Relaxed surfaces of Sn3Te4 (R-3m)

Miller indices refer to the conventional cell with roughly a = 4.4 Å, c = 41.1 Å. A slab's termination, or an adsorbate's site, needn't be the most stable one. Unless it was free, the lattice is the bulk crystal's, which may come from another functional.

A (0001) slab with C added as an adsorbate (1 C, 9 Sn and 12 Te atoms), relaxed in RPBE with the first 15 atoms held:
22
Lattice="0 7.3888 0 -6.3989 3.6944 0 0 0 25.5582" pbc="T T F"
Te 0 0 5.701
Te -2.133 3.694 5.701
Te -4.266 7.389 5.701
Sn -2.133 1.231 7.383
Sn -4.266 4.926 7.383
Sn 0 4.926 7.383
Te -4.266 2.463 9.638
Te 0 2.463 9.638
Te -2.133 6.157 9.638
Sn 0 0 11.529
Sn -2.133 3.694 11.529
Sn -4.266 7.389 11.529
Te -2.133 1.231 13.42
Te -4.266 4.926 13.42
Te 0 4.926 13.42
Sn -4.291 2.478 15.36
Sn -2.134 6.128 15.36
Sn -6.374 6.173 15.36
Te -0.305 0.176 17.569
Te -2.133 3.343 17.572
Te -3.961 7.565 17.572
C -2.133 1.232 17.669

A (0001) slab with C added as an adsorbate (1 C, 9 Sn and 12 Te atoms), relaxed in RPBE with the first 15 atoms held:
22
Lattice="0 7.3888 0 -6.3989 3.6944 0 0 0 25.5582" pbc="T T F"
Te 0 0 5.701
Te -2.133 3.694 5.701
Te -4.266 7.389 5.701
Sn -2.133 1.231 7.383
Sn -4.266 4.926 7.383
Sn 0 4.926 7.383
Te -4.266 2.463 9.638
Te 0 2.463 9.638
Te -2.133 6.157 9.638
Sn 0 0 11.529
Sn -2.133 3.694 11.529
Sn -4.266 7.389 11.529
Te -2.133 1.231 13.42
Te -4.266 4.926 13.42
Te 0 4.926 13.42
Sn -4.466 2.579 15.16
Sn -6.36 6.125 15.601
Sn -2.085 6.14 15.601
C -3.371 1.946 16.947
Te -6.292 3.633 17.239
Te -2.037 3.339 17.711
Te -3.911 7.483 17.711

A (0001) slab with C added as an adsorbate (1 C, 9 Sn and 12 Te atoms), relaxed in RPBE with the first 15 atoms held:
22
Lattice="0 7.3888 0 -6.3989 3.6944 0 0 0 25.5582" pbc="T T F"
Te 0 0 5.701
Te -2.133 3.694 5.701
Te -4.266 7.389 5.701
Sn -2.133 1.231 7.383
Sn -4.266 4.926 7.383
Sn 0 4.926 7.383
Te -4.266 2.463 9.638
Te 0 2.463 9.638
Te -2.133 6.157 9.638
Sn 0 0 11.529
Sn -2.133 3.694 11.529
Sn -4.266 7.389 11.529
Te -2.133 1.231 13.42
Te -4.266 4.926 13.42
Te 0 4.926 13.42
Sn 0 2.463 14.788
Sn -4.266 2.463 15.853
Sn -2.133 6.157 15.853
C 0 2.463 16.985
Te 0 0.343 17.676
Te -1.836 3.523 17.676
Te -4.563 7.217 17.676

A (0001) slab with SnTe2 beyond the crystal's formula (7 Sn and 10 Te atoms), relaxed in r2SCAN+rVV10:
17
Lattice="4.2659 0 0 -2.133 3.6944 0 0 0 46.307" pbc="T T F"
Te 0 0 7.447
Sn 2.133 1.231 9.073
Te 0 2.463 11.077
Sn 0 0 12.96
Te 2.133 1.231 14.618
Te 0 0 17.618
Sn 2.133 1.231 19.252
Te 0 2.463 21.333
Sn 0 0 23.153
Te 2.133 1.231 24.974
Sn 0 2.463 27.055
Te 0 0 28.689
Te 0 2.463 31.689
Sn 0 0 33.346
Te 2.133 1.231 35.23
Sn 0 2.463 37.234
Te 0 0 38.859

A (0001) slab with Sn beyond the crystal's formula (16 Sn and 20 Te atoms), relaxed in r2SCAN+rVV10:
36
Lattice="4.2659 0 0 0 7.3888 0 0 0 50.4398" pbc="T T F"
Sn 0 7.35 7.413
Te 2.133 1.288 8.934
Te 0 4.957 9.032
Sn 2.133 6.163 10.816
Sn 0 2.452 11.166
Te 2.133 3.744 12.772
Te 0 7.372 12.75
Sn 2.133 1.197 14.904
Sn 0 4.912 15.022
Te 0 2.422 16.561
Te 2.133 6.166 16.606
Te 2.133 1.222 19.696
Te 0 4.904 19.697
Sn 0 2.446 21.333
Sn 2.133 6.142 21.326
Te 2.133 3.693 23.391
Te 0 7.384 23.391
Sn 2.133 1.231 25.22
Sn 0 4.926 25.22
Te 0 2.468 27.048
Te 2.133 6.159 27.049
Sn 0 0.017 29.106
Sn 2.133 3.71 29.114
Te 2.133 1.241 30.743
Te 0 4.948 30.743
Te 2.133 3.686 33.834
Te 0 0.041 33.879
Sn 0 4.94 35.418
Sn 2.133 1.266 35.535
Te 0 2.479 37.69
Te 2.133 6.107 37.667
Sn 0 0.011 39.274
Sn 2.133 3.689 39.624
Te 0 4.894 41.408
Te 2.133 1.175 41.505
Sn 0 2.501 43.027

A (0001) slab with Te4 beyond the crystal's formula (6 Sn and 12 Te atoms), relaxed in r2SCAN+rVV10:
18
Lattice="4.2659 0 0 0 7.3888 0 0 0 31.5763" pbc="T T F"
Te 0 6.981 6.508
Te 2.133 5.797 7.945
Te 2.133 1.327 10.212
Te 0 4.904 10.257
Sn 0 0.061 11.818
Sn 2.133 3.673 11.97
Te 0 2.466 13.946
Te 2.133 6.186 13.956
Sn 2.133 1.231 15.788
Sn 0 4.926 15.788
Te 2.133 3.666 17.62
Te 0 7.386 17.631
Sn 2.133 6.178 19.607
Sn 0 2.402 19.758
Te 0 4.947 21.319
Te 2.133 1.135 21.365
Te 2.133 4.054 23.631
Te 0 2.871 25.068

A (0001) slab with Sn2Te6 beyond the crystal's formula (14 Sn and 22 Te atoms), relaxed in r2SCAN+rVV10:
36
Lattice="4.2659 0 0 0 7.3888 0 0 0 53.7088" pbc="T T F"
Te 2.515 1.12 9.211
Te 2.106 6.169 10.605
Te 4.17 2.767 10.791
Sn 0.004 0.057 12.491
Sn 2.118 3.724 12.803
Te 2.085 1.271 14.337
Te 4.143 5.105 14.408
Sn 4.252 2.488 16.565
Sn 2.066 6.217 16.633
Te 4.174 0.075 18.238
Te 2.101 3.742 18.181
Te 0.001 2.463 21.335
Te 2.131 6.151 21.336
Sn 2.134 3.689 22.968
Sn 4.264 7.385 22.966
Te 2.133 1.231 25.029
Te 4.265 4.928 25.029
Sn 0 2.463 26.854
Sn 2.133 6.157 26.854
Te 2.133 3.695 28.68
Te 0 7.387 28.68
Sn 2.132 1.237 30.741
Sn 0.002 4.93 30.743
Te 4.265 2.463 32.374
Te 2.135 6.163 32.373
Te 2.165 1.184 35.528
Te 0.092 4.85 35.471
Sn 0.014 2.438 37.143
Sn 2.2 6.098 37.076
Te 0.123 7.209 39.301
Te 2.181 3.655 39.372
Sn 2.148 1.202 40.906
Sn 4.262 4.869 41.217
Te 0.096 2.159 42.918
Te 2.16 6.146 43.104
Te 1.751 3.806 44.498
